Relaxed structures: Ni3In7 with Au on 1 of 6 Ni sites and Bi on 3 of 14 In sites

The cell and atoms relaxed within their starting symmetry. The learned potential PET-MAD chose the sites of any additives.

The crystal (AuBi3In11Ni5), relaxed in r2SCAN:
{"group": "Cm", "cell": {"a": 9.604, "b": 13.138, "c": 8.198, "beta": 125.33}, "sites": [["Au", "2a", 0.1401, 0.5, 0.9872], ["Bi", "2a", 0.0232, 0, 0.3453], ["Bi", "4b", 0.1739, 0.165, 0.0072], ["In", "2a", 0.1793, 0.5, 0.6639], ["In", "2a", 0.3387, 0, 0.3388], ["In", "2a", 0.4888, 0.5, 0.6757], ["In", "4b", 0.1169, 0.3736, 0.2588], ["In", "4b", 0.3488, 0.3413, 0.99], ["In", "4b", 0.3548, 0.1297, 0.7413], ["In", "4b", 0.4967, 0.2466, 0.5027], ["Ni", "2a", 0.3552, 0, 0.9982], ["Ni", "4b", 0.1743, 0.1783, 0.3518], ["Ni", "4b", 0.322, 0.3237, 0.6436]]}
